Relaxed structures from a DFT study of one W atom on free-standing pristine monolayer 1H-WSe2

They can include metastable forms and reference structures, such as a clean host or a free molecule. Learned potentials proposed many of the starting structures, and made any amorphous part.

A slab (Se54W28, net moment 4 μB), relaxed in r2SCAN+rVV10:
82
Lattice="14.8463 8.5715 0 -14.8463 8.5715 0 0 0 17" pbc="T T F"
Se -6.579 3.8 5.987
Se -3.278 3.797 6.003
Se 3.317 3.797 6.004
Se -1.632 6.646 5.997
Se 1.67 6.646 5.998
Se -8.236 6.659 5.988
Se -4.931 6.654 5.987
Se 4.969 6.653 5.988
Se 8.274 6.659 5.988
Se -9.886 9.518 5.998
Se -6.581 9.513 5.983
Se -3.28 9.511 5.982
Se 0.019 9.504 5.988
Se 3.318 9.511 5.983
Se 6.619 9.513 5.983
Se 9.924 9.518 5.997
Se -8.23 12.372 5.988
Se -4.929 12.371 5.983
Se -1.628 12.369 5.988
Se 1.666 12.369 5.988
Se 4.967 12.371 5.982
Se -3.272 15.23 5.998
Se 0.019 15.229 6.003
Se 3.31 15.23 5.998
Se -1.609 0.953 6.062
Se 1.647 0.953 6.062
Se 0.019 3.773 6.062
W -4.93 10.465 7.648
W 4.968 10.465 7.647
W -3.299 1.905 7.68
W -8.232 4.751 7.651
W -4.936 4.754 7.66
W -1.65 4.76 7.68
W 1.688 4.76 7.681
W 4.973 4.754 7.66
W -9.881 7.609 7.662
W -6.581 7.61 7.651
W -3.284 7.612 7.654
W 0.019 7.605 7.662
W 3.322 7.612 7.654
W 6.619 7.61 7.651
W 9.919 7.609 7.662
W -11.51 10.477 7.681
W -8.223 10.466 7.654
W -1.631 10.462 7.651
W 1.669 10.462 7.651
W 8.261 10.466 7.654
W -6.577 13.323 7.651
W -3.282 13.316 7.654
W 0.019 13.315 7.66
W 3.32 13.316 7.654
W -1.629 16.157 7.68
W 1.667 16.157 7.68
W 0.019 1.893 7.753
Se -3.301 3.81 9.346
Se 3.339 3.81 9.347
Se -8.227 6.654 9.319
Se -4.936 6.662 9.321
Se -1.642 6.677 9.333
Se 1.679 6.678 9.333
Se 4.974 6.662 9.321
Se 8.265 6.654 9.319
Se -9.854 9.51 9.333
Se -6.574 9.513 9.317
Se -3.283 9.516 9.317
Se 0.019 9.515 9.319
Se 3.321 9.517 9.317
Se 6.612 9.513 9.317
Se 9.892 9.511 9.333
Se -8.22 12.372 9.321
Se -4.932 12.365 9.317
Se -1.633 12.36 9.321
Se 1.671 12.36 9.321
Se 4.97 12.365 9.317
Se 8.258 12.372 9.321
Se -3.294 15.206 9.333
Se 0.019 15.203 9.347
Se 3.332 15.206 9.333
Se 0.019 3.895 9.405
Se -13.094 9.464 9.405
Se 13.132 9.464 9.405
W 0.02 1.894 11.018

A slab (Se54W28, net moment 2 μB), relaxed in r2SCAN+rVV10:
82
Lattice="14.8463 8.5715 0 -14.8463 8.5715 0 0 0 17" pbc="T T F"
Se -11.346 6.55 6.448
Se 1.663 1.122 6.719
Se -6.565 3.789 6.745
Se 3.312 3.867 6.724
Se -4.949 6.603 6.716
Se -1.655 6.628 6.721
Se -8.232 6.662 6.699
Se 1.656 6.681 6.689
Se 4.976 6.722 6.665
Se 8.278 6.69 6.721
Se -6.61 9.491 6.677
Se -3.334 9.472 6.665
Se 0.001 9.502 6.667
Se 3.321 9.549 6.676
Se -9.921 9.573 6.694
Se 6.653 9.555 6.716
Se -1.694 12.341 6.724
Se -8.229 12.389 6.667
Se -4.958 12.367 6.689
Se 1.595 12.376 6.694
Se 4.96 12.368 6.699
Se -0.141 15.141 6.719
Se -3.255 3.72 6.812
Se 0.002 3.803 6.793
Se 9.997 9.53 6.812
Se -3.293 15.239 6.792
Se -1.487 0.858 7.037
W -13.089 7.556 7.93
W 4.998 4.831 8.33
W -9.94 7.643 8.307
W 3.314 7.652 8.341
W -4.971 10.446 8.341
W -1.685 10.398 8.33
W -8.24 10.479 8.341
W 1.651 10.467 8.341
W 3.256 13.357 8.306
W 3.334 1.997 8.431
W -4.931 4.735 8.426
W -8.25 4.762 8.37
W -1.644 4.774 8.441
W 1.657 4.832 8.405
W -6.596 7.604 8.366
W -3.32 7.595 8.364
W 0.006 7.625 8.356
W 6.608 7.648 8.364
W 9.889 7.607 8.441
W 4.963 10.481 8.365
W 8.28 10.474 8.426
W -6.601 13.324 8.356
W -3.357 13.29 8.405
W -0.063 13.256 8.43
W -3.232 1.865 8.528
W 0.174 2.067 8.641
W -1.704 15.957 8.64
Se -11.746 6.781 9.925
Se 6.6 3.812 10.009
Se 3.402 3.975 10.025
Se 8.2 6.645 10.048
Se -8.302 6.687 10.003
Se -1.656 6.718 10.048
Se 1.676 6.746 10.038
Se 4.962 6.716 10.015
W -14.093 8.136 9.966
Se -9.869 9.527 10.016
Se -6.611 9.51 10.018
Se -3.336 9.487 10.015
Se -0.002 9.52 10.009
Se 3.304 9.541 10.017
Se -1.742 12.208 10.025
Se -5.005 12.318 10.038
Se 1.661 12.353 10.016
Se 4.904 12.416 10.002
Se -6.617 3.82 10.074
Se -3.282 3.814 10.132
Se -4.961 6.662 10.053
Se 6.595 9.536 10.053
Se 9.902 9.505 10.132
Se 0.012 4.017 10.171
Se -3.474 15.123 10.171
Se -1.519 0.876 10.266
Se 1.864 1.61 10.552
Se -0.462 14.723 10.551

A slab (Se54W28, net moment 2 μB), relaxed in r2SCAN+rVV10:
82
Lattice="14.8463 8.5715 0 -14.8463 8.5715 0 0 0 17" pbc="T T F"
Se -0.015 4.04 6.738
Se 3.281 4.04 6.738
Se -8.078 6.52 6.726
Se -3.503 15.092 6.726
Se 1.632 1.22 6.793
Se -3.266 3.768 6.835
Se -4.915 6.621 6.832
Se 8.18 6.621 6.832
Se -1.679 6.724 6.828
Se 4.945 6.724 6.827
Se 1.633 6.795 6.823
Se -6.667 9.462 6.834
Se -3.358 9.511 6.82
Se 6.623 9.511 6.82
Se 9.932 9.462 6.834
Se -0.043 9.559 6.834
Se 3.308 9.559 6.834
Se -8.315 12.339 6.835
Se -5.051 12.297 6.829
Se -1.734 12.34 6.833
Se 1.633 12.348 6.822
Se 5 12.34 6.832
Se 8.317 12.297 6.828
Se -0.114 15.131 6.838
Se 3.379 15.131 6.838
Se -10.013 9.43 6.911
Se 13.278 9.431 6.912
W 0.009 2.331 8.5
W 3.255 2.33 8.5
W -4.907 4.711 8.5
W -1.657 4.827 8.5
W 4.922 4.827 8.5
W 1.633 4.915 8.5
W -9.591 7.291 8.5
W -6.578 7.54 8.5
W 9.843 7.54 8.5
W -3.32 7.631 8.5
W 6.585 7.63 8.5
W -0.032 7.676 8.5
W 3.297 7.676 8.5
W -11.897 8.366 8.5
W -8.301 10.431 8.5
W -5.022 10.408 8.5
W 8.287 10.408 8.5
W 11.566 10.432 8.5
W -1.728 10.461 8.5
W 1.633 10.482 8.5
W 4.993 10.46 8.5
W -0.036 13.214 8.5
W 3.301 13.213 8.5
W -6.675 13.282 8.5
W -3.432 13.269 8.5
W 6.698 13.269 8.5
W -1.991 15.862 8.5
W 0.315 16.938 8.5
Se -10.013 9.43 10.089
Se 13.277 9.431 10.089
Se 1.632 1.22 10.207
Se -3.266 3.768 10.165
Se -4.915 6.622 10.168
Se 8.18 6.621 10.168
Se -1.679 6.725 10.172
Se 4.945 6.724 10.172
Se 1.633 6.795 10.177
Se -6.667 9.462 10.166
Se -3.358 9.511 10.18
Se 6.623 9.511 10.18
Se 9.932 9.462 10.166
Se -0.043 9.559 10.166
Se 3.308 9.559 10.166
Se -8.315 12.339 10.165
Se -5.051 12.296 10.171
Se -1.734 12.34 10.168
Se 1.633 12.348 10.178
Se 5 12.34 10.167
Se 8.317 12.297 10.171
Se -0.114 15.131 10.162
Se 3.379 15.131 10.162
Se -0.016 4.041 10.262
Se 3.281 4.04 10.261
Se -8.078 6.52 10.274
Se -3.503 15.092 10.274

A slab (Se54W28, net moment 2 μB), relaxed in r2SCAN+rVV10:
82
Lattice="14.8463 8.5715 0 -14.8463 8.5715 0 0 0 17" pbc="T T F"
Se 1.62 1.029 5.807
Se -8.214 6.652 5.808
Se -9.916 9.601 5.807
Se 1.574 12.357 5.809
Se 4.977 12.357 5.809
Se -0.082 15.224 5.808
Se -1.683 0.971 5.872
Se -6.621 3.821 5.894
Se -3.326 3.826 5.861
Se -0.034 3.849 5.855
Se 3.275 3.825 5.894
Se 6.585 3.849 5.855
Se -4.945 6.676 5.856
Se -1.674 6.68 5.871
Se 1.624 6.677 5.862
Se 4.926 6.677 5.862
Se 8.224 6.68 5.871
Se 11.495 6.676 5.855
Se -6.613 9.543 5.872
Se -3.32 9.538 5.861
Se -0.042 9.515 5.856
Se 3.275 9.526 5.873
Se 6.592 9.515 5.856
Se 9.87 9.538 5.861
Se -4.971 12.397 5.861
Se -1.675 12.393 5.894
Se -11.571 6.679 6.076
W -3.336 1.926 7.528
W 3.275 1.89 7.535
W -0.019 1.955 7.519
W -8.296 4.788 7.536
W -4.956 4.785 7.535
W -1.68 4.776 7.534
W 1.609 4.785 7.535
W 4.942 4.785 7.536
W 8.23 4.776 7.534
W -6.593 7.61 7.519
W -3.32 7.638 7.534
W -0.021 7.627 7.535
W 3.275 7.617 7.529
W 6.572 7.627 7.535
W 9.87 7.638 7.534
W 13.143 7.61 7.519
W -13.424 7.75 7.498
W -9.718 7.75 7.498
W -8.277 10.527 7.519
W -4.96 10.497 7.529
W -1.674 10.47 7.536
W 1.591 10.475 7.52
W 4.959 10.475 7.52
W 8.224 10.47 7.536
W 3.275 13.111 7.499
W -3.34 13.356 7.535
W 0 13.36 7.536
W -11.571 6.68 8.897
Se -1.68 0.97 9.175
Se 1.602 0.989 9.218
Se -6.626 3.825 9.185
Se -3.325 3.821 9.205
Se -0.033 3.834 9.206
Se 3.275 3.818 9.185
Se 6.583 3.834 9.206
Se -8.241 6.689 9.218
Se -4.959 6.682 9.206
Se -1.674 6.68 9.2
Se 1.628 6.679 9.205
Se 4.922 6.679 9.205
Se 8.224 6.68 9.2
Se 11.51 6.682 9.206
Se -6.616 9.541 9.175
Se -3.324 9.54 9.205
Se -0.03 9.524 9.207
Se 3.275 9.529 9.176
Se 6.58 9.524 9.207
Se 9.875 9.54 9.205
Se -9.898 9.56 9.218
Se -4.971 12.393 9.205
Se -1.67 12.397 9.185
Se 1.618 12.362 9.219
Se 4.932 12.362 9.219
Se -0.055 15.261 9.217
Se -11.572 6.685 11.193

A slab (Se54W28, net moment 2 μB), relaxed in r2SCAN+rVV10:
82
Lattice="14.8463 8.5715 0 -14.8463 8.5715 0 0 0 17" pbc="T T F"
Se -1.608 0.928 5.732
Se -0.014 3.907 5.725
Se 11.455 6.63 5.725
Se 3.306 3.804 5.814
Se -1.662 6.684 5.823
Se 1.657 6.702 5.815
Se 4.949 6.675 5.834
Se 8.226 6.668 5.823
Se -13.162 9.502 5.78
Se -6.609 9.501 5.849
Se -3.307 9.518 5.834
Se 0.007 9.538 5.831
Se 3.313 9.544 5.849
Se -8.257 12.367 5.831
Se -4.976 12.356 5.815
Se -1.642 12.377 5.813
Se 0.036 15.218 5.78
Se -3.283 3.742 5.864
Se -6.583 3.8 5.866
Se -4.946 6.639 5.856
Se -11.543 6.664 5.861
Se -8.248 6.657 5.869
Se -9.907 9.524 5.855
Se 6.623 9.535 5.856
Se 9.964 9.543 5.864
Se 1.644 12.389 5.855
Se 4.957 12.385 5.869
W 0.04 1.974 7.359
W -1.69 16.121 7.359
W -3.133 1.808 7.533
W 3.26 1.915 7.49
W -4.924 4.731 7.523
W -8.236 4.754 7.536
W -1.642 4.766 7.472
W 1.648 4.777 7.452
W 4.944 4.762 7.493
W 8.236 4.758 7.487
W -13.215 7.629 7.501
W -9.905 7.621 7.528
W -6.592 7.605 7.525
W -3.299 7.617 7.505
W -0.003 7.63 7.487
W 3.301 7.629 7.5
W 6.599 7.619 7.505
W 9.897 7.609 7.472
W -8.254 10.474 7.513
W -4.957 10.469 7.5
W -1.652 10.48 7.492
W 1.648 10.482 7.513
W 4.963 10.477 7.525
W 8.287 10.469 7.523
W -3.313 13.327 7.452
W 3.293 13.338 7.528
W -0.029 13.361 7.49
Se -0.001 3.817 9.108
Se 3.276 3.828 9.145
Se 1.642 6.662 9.146
Se 11.54 6.663 9.108
Se -4.949 12.388 9.146
Se -1.677 12.391 9.145
Se 1.574 0.944 9.216
Se -3.228 3.737 9.164
Se -6.568 3.792 9.196
Se 6.593 3.816 9.166
Se -4.927 6.645 9.184
Se -11.562 6.675 9.183
Se -8.246 6.666 9.195
Se -1.644 6.661 9.154
Se 4.945 6.665 9.164
Se 8.255 6.664 9.154
Se -9.927 9.542 9.172
Se -6.598 9.521 9.179
Se -3.3 9.527 9.164
Se -0.009 9.525 9.166
Se 3.301 9.524 9.179
Se 6.628 9.515 9.184
Se 9.995 9.497 9.164
Se 1.619 12.397 9.172
Se 4.95 12.379 9.195
Se -0.031 15.307 9.216
W -1.022 0.59 9.273
Se -1.973 1.139 11.275

A slab (Se54W28, net moment 2 μB), relaxed in r2SCAN+rVV10:
82
Lattice="14.8463 8.5715 0 -14.8463 8.5715 0 0 0 17" pbc="T T F"
Se -8.2 6.614 5.726
Se -11.576 6.725 5.735
Se -0.106 15.185 5.726
Se -1.677 0.97 5.815
Se 1.622 1.003 5.782
Se -3.312 3.818 5.832
Se -4.944 6.665 5.817
Se 11.484 6.665 5.816
Se -6.629 9.541 5.815
Se -3.321 9.529 5.835
Se 9.861 9.529 5.835
Se -9.928 9.575 5.781
Se -4.994 12.389 5.832
Se -1.688 12.37 5.825
Se 8.228 12.37 5.825
Se -0.025 3.811 5.857
Se 3.27 3.824 5.863
Se 6.565 3.811 5.857
Se -1.654 6.678 5.851
Se 1.628 6.681 5.87
Se 4.911 6.681 5.87
Se 8.194 6.678 5.85
Se -0.008 9.548 5.858
Se 3.27 9.55 5.868
Se 6.548 9.548 5.858
Se 1.671 12.436 5.864
Se 4.869 12.436 5.864
W -9.845 7.629 7.359
W 1.539 16.199 7.36
W -0.018 1.875 7.492
W 3.27 1.894 7.504
W -8.27 4.775 7.474
W -4.97 4.763 7.488
W -1.673 4.767 7.514
W 1.621 4.763 7.529
W 4.918 4.764 7.529
W 8.215 4.767 7.514
W -6.616 7.619 7.453
W -3.319 7.624 7.501
W -0.021 7.64 7.527
W 3.27 7.642 7.537
W 6.561 7.64 7.527
W 9.859 7.625 7.501
W 13.156 7.618 7.453
W -8.289 10.446 7.492
W -4.981 10.482 7.494
W -1.678 10.485 7.506
W 1.634 10.522 7.524
W 4.906 10.522 7.524
W 8.219 10.486 7.506
W 11.521 10.481 7.493
W -3.337 13.334 7.488
W -0.037 13.347 7.474
W 3.271 13.533 7.533
Se -8.272 6.671 9.109
Se -4.986 6.671 9.147
Se 11.525 6.672 9.147
Se -6.624 9.504 9.146
Se 13.164 9.504 9.146
Se -0.034 15.243 9.109
Se -6.63 3.826 9.155
Se -3.332 3.81 9.167
Se -0.031 3.784 9.174
Se 3.27 3.802 9.185
Se -1.678 6.677 9.18
Se 1.619 6.678 9.196
Se 4.921 6.678 9.197
Se 8.218 6.677 9.18
Se -13.182 9.471 9.217
Se -9.971 9.471 9.219
Se -3.332 9.53 9.165
Se 9.872 9.53 9.165
Se -0.022 9.563 9.185
Se 3.27 9.568 9.197
Se 6.562 9.563 9.185
Se -8.276 12.356 9.174
Se -4.975 12.382 9.167
Se -1.676 12.398 9.155
Se 1.648 12.488 9.166
Se 4.892 12.487 9.166
W -11.575 7.398 9.273
Se 3.277 14.871 11.274

A slab (Se54W28, net moment 2 μB), relaxed in r2SCAN+rVV10:
82
Lattice="14.8463 8.5715 0 -14.8463 8.5715 0 0 0 17" pbc="T T F"
Se -11.465 6.618 5.725
Se -3.372 15.19 5.726
Se 0.004 15.299 5.732
Se -1.644 1.006 5.781
Se 1.653 1.007 5.78
Se -6.577 3.821 5.831
Se 6.587 3.821 5.831
Se -8.209 6.668 5.815
Se -4.92 6.681 5.849
Se 4.929 6.681 5.849
Se 8.218 6.668 5.815
Se -9.893 9.545 5.813
Se -6.585 9.532 5.834
Se 6.595 9.532 5.834
Se 9.903 9.545 5.814
Se -4.953 12.374 5.823
Se 4.963 12.374 5.823
Se -3.29 3.813 5.856
Se 0.004 3.827 5.861
Se 3.299 3.814 5.855
Se -1.637 6.684 5.868
Se 1.646 6.684 5.868
Se -3.273 9.552 5.856
Se 0.004 9.554 5.866
Se 3.282 9.552 5.856
Se -1.595 12.441 5.864
Se 1.604 12.441 5.863
W -13.111 7.631 7.358
W 13.122 7.631 7.36
W 0.004 1.897 7.502
W -8.234 4.766 7.487
W -4.939 4.77 7.513
W -1.643 4.767 7.528
W 1.653 4.767 7.527
W 4.948 4.77 7.513
W 8.244 4.766 7.487
W -9.881 7.623 7.452
W -6.584 7.628 7.5
W -3.286 7.644 7.525
W 0.005 7.645 7.535
W 3.295 7.644 7.525
W 6.593 7.628 7.5
W 9.89 7.623 7.452
W -11.552 10.45 7.49
W 11.562 10.449 7.491
W -8.245 10.485 7.492
W -4.943 10.489 7.505
W -1.631 10.525 7.522
W 1.64 10.526 7.522
W 4.952 10.489 7.505
W 8.255 10.485 7.492
W -3.303 13.35 7.473
W 3.312 13.35 7.472
W 0.005 13.539 7.533
Se -11.537 6.675 9.107
Se -8.25 6.675 9.146
Se 8.259 6.675 9.146
Se 11.545 6.675 9.108
Se -9.888 9.508 9.145
Se 9.897 9.508 9.146
Se -6.597 3.814 9.166
Se -3.296 3.787 9.173
Se 0.005 3.805 9.183
Se 3.305 3.787 9.172
Se 6.606 3.814 9.165
Se -4.943 6.68 9.179
Se -1.646 6.681 9.194
Se 1.655 6.681 9.194
Se 4.952 6.681 9.178
Se -13.236 9.476 9.215
Se -6.596 9.534 9.164
Se 6.605 9.534 9.164
Se 13.246 9.475 9.217
Se -3.287 9.566 9.184
Se 0.005 9.571 9.196
Se 3.296 9.566 9.183
Se -4.942 12.401 9.154
Se 4.951 12.401 9.154
Se -1.619 12.491 9.164
Se 1.628 12.491 9.164
W 0.006 15.976 9.274
Se -0.004 14.877 11.275
